Relaxed surfaces of TiAl12 (I4/m)

Miller indices refer to the conventional cell with roughly a = 10.2 Å, c = 4.0 Å. A slab's termination, or an adsorbate's site, needn't be the most stable one. Unless it was free, the lattice is the bulk crystal's, which may come from another functional.

A (321) slab (48 Al and 4 Ti atoms), relaxed in RPBE:
52
Lattice="7.6518 0 0 -2.5629 12.0876 0 0 0 21.8309" pbc="T T F"
Al 2.202 2.493 7.313
Al 0.088 4.327 7.346
Al 4.017 10.857 7.346
Al 4.427 0.677 7.399
Al 7.1 1.586 7.369
Al 4.963 3.464 7.356
Al 2.825 5.371 7.414
Al 5.625 6.25 7.366
Al 0.701 7.246 7.374
Al 3.505 8.102 7.421
Al 1.238 9.985 7.44
Al -0.944 11.811 7.351
Ti -1.456 9.073 7.567
Al 2.734 0.928 9.749
Al 5.516 1.854 9.745
Al 0.537 2.776 9.716
Al 3.273 3.701 9.701
Al 6.061 4.613 9.727
Al 1.14 5.592 9.703
Al -0.972 7.443 9.741
Al 3.92 6.467 9.762
Al 1.831 8.379 9.771
Al 4.575 9.296 9.798
Al -0.359 10.261 9.797
Al 2.428 11.141 9.779
Ti -2.537 12.073 9.772
Al 4.423 4.854 12.034
Al -0.512 5.819 12.033
Al 6.09 0.252 12.114
Al 1.111 1.173 12.086
Al 3.893 2.1 12.082
Ti 6.601 3.042 12.059
Al 1.636 3.974 12.052
Al 2.233 6.736 12.06
Al 5.036 7.672 12.09
Al 0.144 8.648 12.069
Al 2.924 9.523 12.127
Al -1.997 10.502 12.104
Al 0.791 11.414 12.13
Ti 5.519 6.042 14.264
Al 2.2 2.35 14.432
Al 2.826 5.13 14.391
Al 0.559 7.013 14.41
Al 1.239 9.744 14.417
Al 4.424 0.534 14.518
Al 7.178 1.442 14.462
Al 5.007 3.304 14.48
Al 0.047 4.258 14.485
Al 3.363 7.869 14.457
Al -1.561 8.865 14.465
Al 3.975 10.788 14.485
Al -0.9 11.651 14.475

A (321) slab with N added as an adsorbate (48 Al, 1 N and 4 Ti atoms), relaxed in RPBE with the first 26 atoms held:
53
Lattice="7.6518 0 0 -2.5629 12.0876 0 0 0 21.8309" pbc="T T F"
Al 4.427 0.677 6.149
Al 7.1 1.586 6.119
Al 2.202 2.493 6.063
Al 4.963 3.464 6.106
Al 0.088 4.327 6.096
Al 5.625 6.25 6.116
Al 0.701 7.246 6.124
Al 4.017 10.857 6.096
Al -0.944 11.811 6.101
Al 2.825 5.371 6.164
Al 3.505 8.102 6.171
Al 1.238 9.985 6.19
Ti -1.456 9.073 6.317
Al 2.734 0.928 8.499
Al 5.516 1.854 8.495
Al 0.537 2.776 8.466
Al 3.273 3.701 8.451
Al 6.061 4.613 8.477
Al 1.14 5.592 8.453
Al 3.92 6.467 8.512
Al -0.972 7.443 8.491
Al 1.831 8.379 8.521
Al 4.575 9.296 8.548
Al -0.359 10.261 8.547
Al 2.428 11.141 8.529
Ti -2.537 12.073 8.522
Al 1.127 1.167 10.821
Al 3.909 2.085 10.832
Ti 6.627 3.037 10.817
Al 1.657 3.956 10.792
Al 4.444 4.837 10.772
Al -0.481 5.829 10.814
Al 2.244 6.723 10.829
Al 5.007 7.658 10.842
Al 0.148 8.631 10.836
Al -1.997 10.495 10.832
Al 6.106 0.25 10.857
Al 2.892 9.503 10.903
Al 0.787 11.387 10.89
Ti 5.526 6.02 13.009
Al 2.867 5.043 13.095
Al 7.195 1.436 13.208
Al 2.222 2.305 13.177
Al 5.049 3.276 13.237
Al 0.079 4.241 13.23
Al -1.658 8.844 13.184
Al 3.994 10.802 13.178
Al -0.901 11.591 13.221
Al 4.46 0.533 13.269
Al 1.225 9.805 13.306
Al 0.48 6.96 13.381
Al 3.404 7.799 13.426
N 1.707 8.179 14.053

A (321) slab with N added as an adsorbate (48 Al, 1 N and 4 Ti atoms), relaxed in RPBE with the first 26 atoms held:
53
Lattice="7.6518 0 0 -2.5629 12.0876 0 0 0 21.8309" pbc="T T F"
Al 4.427 0.677 6.149
Al 7.1 1.586 6.119
Al 2.202 2.493 6.063
Al 4.963 3.464 6.106
Al 0.088 4.327 6.096
Al 5.625 6.25 6.116
Al 0.701 7.246 6.124
Al 4.017 10.857 6.096
Al -0.944 11.811 6.101
Al 2.825 5.371 6.164
Al 3.505 8.102 6.171
Al 1.238 9.985 6.19
Ti -1.456 9.073 6.317
Al 2.734 0.928 8.499
Al 5.516 1.854 8.495
Al 0.537 2.776 8.466
Al 3.273 3.701 8.451
Al 6.061 4.613 8.477
Al 1.14 5.592 8.453
Al 3.92 6.467 8.512
Al -0.972 7.443 8.491
Al 1.831 8.379 8.521
Al 4.575 9.296 8.548
Al -0.359 10.261 8.547
Al 2.428 11.141 8.529
Ti -2.537 12.073 8.522
Al 6.091 0.213 10.85
Al 1.114 1.136 10.838
Al 3.868 2.094 10.827
Ti 6.593 3.003 10.831
Al 1.629 3.955 10.807
Al 4.412 4.83 10.792
Al -0.517 5.799 10.787
Al 2.231 6.733 10.831
Al 0.144 8.642 10.815
Al 4.985 7.659 10.851
Al -2.045 10.466 10.86
Al 0.78 11.388 10.88
Al 2.893 9.511 11.186
Ti 5.52 5.999 13.013
Al 4.46 0.678 13.224
Al 7.161 1.476 13.24
Al 2.171 2.352 13.2
Al 2.811 5.089 13.162
Al 0.553 6.912 13.175
Al -1.521 8.755 13.241
Al 1.007 9.746 13.238
Al -0.892 11.653 13.236
Al 5.018 3.33 13.295
Al 0.024 4.221 13.265
N 2.869 9.512 13.292
Al 4.136 10.913 13.274
Al 3.414 7.706 13.371

A (321) slab with N added as an adsorbate (48 Al, 1 N and 4 Ti atoms), relaxed in RPBE with the first 26 atoms held:
53
Lattice="7.6518 0 0 -2.5629 12.0876 0 0 0 21.8309" pbc="T T F"
Al 4.427 0.677 6.149
Al 7.1 1.586 6.119
Al 2.202 2.493 6.063
Al 4.963 3.464 6.106
Al 0.088 4.327 6.096
Al 5.625 6.25 6.116
Al 0.701 7.246 6.124
Al 4.017 10.857 6.096
Al -0.944 11.811 6.101
Al 2.825 5.371 6.164
Al 3.505 8.102 6.171
Al 1.238 9.985 6.19
Ti -1.456 9.073 6.317
Al 2.734 0.928 8.499
Al 5.516 1.854 8.495
Al 0.537 2.776 8.466
Al 3.273 3.701 8.451
Al 6.061 4.613 8.477
Al 1.14 5.592 8.453
Al 3.92 6.467 8.512
Al -0.972 7.443 8.491
Al 1.831 8.379 8.521
Al 4.575 9.296 8.548
Al -0.359 10.261 8.547
Al 2.428 11.141 8.529
Ti -2.537 12.073 8.522
Al 1.121 1.173 10.815
Al 3.904 2.104 10.823
Ti 6.605 3.014 10.787
Al 1.642 3.953 10.779
Al 4.447 4.863 10.777
Al -0.491 5.808 10.825
Al 2.233 6.724 10.785
Al 0.135 8.643 10.846
Al 2.925 9.529 10.839
Al 0.796 11.413 10.848
Al 6.088 0.248 10.853
Al 5.07 7.692 10.86
Al -1.998 10.504 10.851
Al 2.803 5.144 13.133
Al 3.326 7.911 13.116
Al 1.257 9.815 13.109
Al 7.192 1.429 13.202
Al 2.247 2.331 13.159
Al 0.086 4.182 13.165
Ti 5.592 6.108 13.162
Al 3.997 10.75 13.219
Al -0.874 11.668 13.208
Al 4.468 0.541 13.256
Al 5.033 3.294 13.259
Al 0.629 7.018 13.252
Al -1.58 8.965 13.334
N -1.025 7.347 14.118
